Relaxed surfaces of Pt3NiRu3 (Pnma)

Miller indices refer to the conventional cell with roughly a = 30.8 Å, b = 2.7 Å, c = 4.7 Å. A slab's termination, or an adsorbate's site, needn't be the most stable one. Unless it was free, the lattice is the bulk crystal's, which may come from another functional.

A (100) slab (4 Ni, 12 Pt and 12 Ru atoms, net moment 0.2 μB), relaxed in r2SCAN:
28
Lattice="2.715 0 0 0 4.6816 0 0 0 42.9411" pbc="T T F"
Pt 2.036 2.723 7.228
Pt 0.679 0.412 7.281
Ni 2.036 1.182 9.529
Pt 0.679 3.515 9.518
Ru 0.679 0.405 11.675
Ru 2.036 2.722 11.673
Ru 2.036 1.175 13.756
Ru 0.679 3.514 13.761
Ru 0.679 0.383 15.838
Ru 2.036 2.742 15.833
Pt 2.036 1.177 18.014
Ni 0.679 3.524 18.001
Pt 2.036 2.758 20.242
Pt 0.679 0.405 20.303
Pt 2.036 4.277 22.638
Pt 0.679 1.923 22.699
Ni 2.036 1.157 24.94
Pt 0.679 3.505 24.927
Ru 0.679 1.94 27.108
Ru 2.036 4.299 27.103
Ru 2.036 1.168 29.18
Ru 0.679 3.507 29.185
Ru 0.679 1.96 31.268
Ru 2.036 4.277 31.266
Pt 2.036 1.166 33.423
Ni 0.679 3.5 33.412
Pt 0.679 1.958 35.714
Pt 2.036 4.27 35.66

A (100) slab with F added as an adsorbate (1 F, 8 Ni, 24 Pt and 24 Ru atoms, net moment 0.4 μB), relaxed in r2SCAN with the first 48 atoms held:
57
Lattice="2.715 4.6816 0 -2.715 4.6816 0 0 0 42.9411" pbc="T T F"
Pt -0.679 2.723 5.978
Pt -2.036 5.093 6.031
Pt 0.679 5.093 6.031
Pt -0.679 7.405 5.978
Ni -0.679 1.182 8.279
Pt -2.036 3.515 8.268
Pt 0.679 3.515 8.268
Ni -0.679 5.863 8.279
Ru -0.679 2.722 10.423
Ru -2.036 5.086 10.425
Ru 0.679 5.086 10.425
Ru -0.679 7.404 10.423
Ru -0.679 1.175 12.506
Ru -2.036 3.514 12.511
Ru 0.679 3.514 12.511
Ru -0.679 5.856 12.506
Ru -0.679 2.742 14.583
Ru -2.036 5.065 14.588
Ru 0.679 5.065 14.588
Ru -0.679 7.424 14.583
Pt -0.679 1.177 16.764
Ni -2.036 3.524 16.751
Ni 0.679 3.524 16.751
Pt -0.679 5.858 16.764
Pt -0.679 2.758 18.992
Pt -0.679 7.44 18.992
Pt -2.036 5.086 19.053
Pt 0.679 5.086 19.053
Pt 0.679 1.923 21.449
Pt -0.679 4.277 21.388
Pt 2.036 4.277 21.388
Pt 0.679 6.605 21.449
Pt 0.679 3.505 23.677
Ni -0.679 5.839 23.69
Ni 2.036 5.839 23.69
Pt 0.679 8.186 23.677
Ru 0.679 1.94 25.858
Ru -0.679 4.299 25.853
Ru 2.036 4.299 25.853
Ru 0.679 6.621 25.858
Ru 0.679 3.507 27.935
Ru -0.679 5.849 27.93
Ru 2.036 5.849 27.93
Ru 0.679 8.188 27.935
Ru 0.679 1.96 30.018
Ru -0.679 4.277 30.016
Ru 2.036 4.277 30.016
Ru 0.679 6.641 30.018
Ni 0.68 8.182 32.144
Ni 0.679 3.506 32.153
Pt -0.677 5.849 32.189
Pt 2.037 5.849 32.19
Pt -0.675 4.096 34.377
Pt 2.037 4.096 34.377
Pt 0.681 1.762 34.512
Pt 0.681 6.467 34.478
F 0.668 1.959 36.461

A (100) slab with F added as an adsorbate (1 F, 8 Ni, 24 Pt and 24 Ru atoms, net moment 0.4 μB), relaxed in r2SCAN with the first 48 atoms held:
57
Lattice="2.715 4.6816 0 -2.715 4.6816 0 0 0 42.9411" pbc="T T F"
Pt -0.679 2.723 5.978
Pt -2.036 5.093 6.031
Pt 0.679 5.093 6.031
Pt -0.679 7.405 5.978
Ni -0.679 1.182 8.279
Pt -2.036 3.515 8.268
Pt 0.679 3.515 8.268
Ni -0.679 5.863 8.279
Ru -0.679 2.722 10.423
Ru -2.036 5.086 10.425
Ru 0.679 5.086 10.425
Ru -0.679 7.404 10.423
Ru -0.679 1.175 12.506
Ru -2.036 3.514 12.511
Ru 0.679 3.514 12.511
Ru -0.679 5.856 12.506
Ru -0.679 2.742 14.583
Ru -2.036 5.065 14.588
Ru 0.679 5.065 14.588
Ru -0.679 7.424 14.583
Pt -0.679 1.177 16.764
Ni -2.036 3.524 16.751
Ni 0.679 3.524 16.751
Pt -0.679 5.858 16.764
Pt -0.679 2.758 18.992
Pt -0.679 7.44 18.992
Pt -2.036 5.086 19.053
Pt 0.679 5.086 19.053
Pt 0.679 1.923 21.449
Pt -0.679 4.277 21.388
Pt 2.036 4.277 21.388
Pt 0.679 6.605 21.449
Pt 0.679 3.505 23.677
Ni -0.679 5.839 23.69
Ni 2.036 5.839 23.69
Pt 0.679 8.186 23.677
Ru 0.679 1.94 25.858
Ru -0.679 4.299 25.853
Ru 2.036 4.299 25.853
Ru 0.679 6.621 25.858
Ru 0.679 3.507 27.935
Ru -0.679 5.849 27.93
Ru 2.036 5.849 27.93
Ru 0.679 8.188 27.935
Ru 0.679 1.96 30.018
Ru -0.679 4.277 30.016
Ru 2.036 4.277 30.016
Ru 0.679 6.641 30.018
Pt -0.679 1.186 32.147
Ni 0.689 3.516 32.125
Ni 0.668 8.197 32.125
Pt -0.679 5.801 32.236
Pt -0.679 2.969 34.331
Pt -0.679 7.647 34.333
Pt -2.027 5.299 34.493
Pt 0.67 5.299 34.493
F 2.036 5.158 36.22

A (100) slab (8 Ni, 24 Pt and 24 Ru atoms, net moment 0.4 μB), relaxed in r2SCAN with the first 48 atoms held:
56
Lattice="2.715 4.6816 0 -2.715 4.6816 0 0 0 42.9411" pbc="T T F"
Pt -0.679 2.723 5.978
Pt -2.036 5.093 6.031
Pt 0.679 5.093 6.031
Pt -0.679 7.405 5.978
Ni -0.679 1.182 8.279
Pt -2.036 3.515 8.268
Pt 0.679 3.515 8.268
Ni -0.679 5.863 8.279
Ru -0.679 2.722 10.423
Ru -2.036 5.086 10.425
Ru 0.679 5.086 10.425
Ru -0.679 7.404 10.423
Ru -0.679 1.175 12.506
Ru -2.036 3.514 12.511
Ru 0.679 3.514 12.511
Ru -0.679 5.856 12.506
Ru -0.679 2.742 14.583
Ru -2.036 5.065 14.588
Ru 0.679 5.065 14.588
Ru -0.679 7.424 14.583
Pt -0.679 1.177 16.764
Ni -2.036 3.524 16.751
Ni 0.679 3.524 16.751
Pt -0.679 5.858 16.764
Pt -0.679 2.758 18.992
Pt -0.679 7.44 18.992
Pt -2.036 5.086 19.053
Pt 0.679 5.086 19.053
Pt 0.679 1.923 21.449
Pt -0.679 4.277 21.388
Pt 2.036 4.277 21.388
Pt 0.679 6.605 21.449
Pt 0.679 3.505 23.677
Ni -0.679 5.839 23.69
Ni 2.036 5.839 23.69
Pt 0.679 8.186 23.677
Ru 0.679 1.94 25.858
Ru -0.679 4.299 25.853
Ru 2.036 4.299 25.853
Ru 0.679 6.621 25.858
Ru 0.679 3.507 27.935
Ru -0.679 5.849 27.93
Ru 2.036 5.849 27.93
Ru 0.679 8.188 27.935
Ru 0.679 1.96 30.018
Ru -0.679 4.277 30.016
Ru 2.036 4.277 30.016
Ru 0.679 6.641 30.018
Pt -0.679 1.17 32.161
Ni -2.036 3.514 32.159
Ni 0.679 3.514 32.159
Pt -0.679 5.852 32.161
Pt -0.679 2.774 34.407
Pt -0.679 7.456 34.407
Pt -2.036 5.088 34.451
Pt 0.679 5.088 34.451
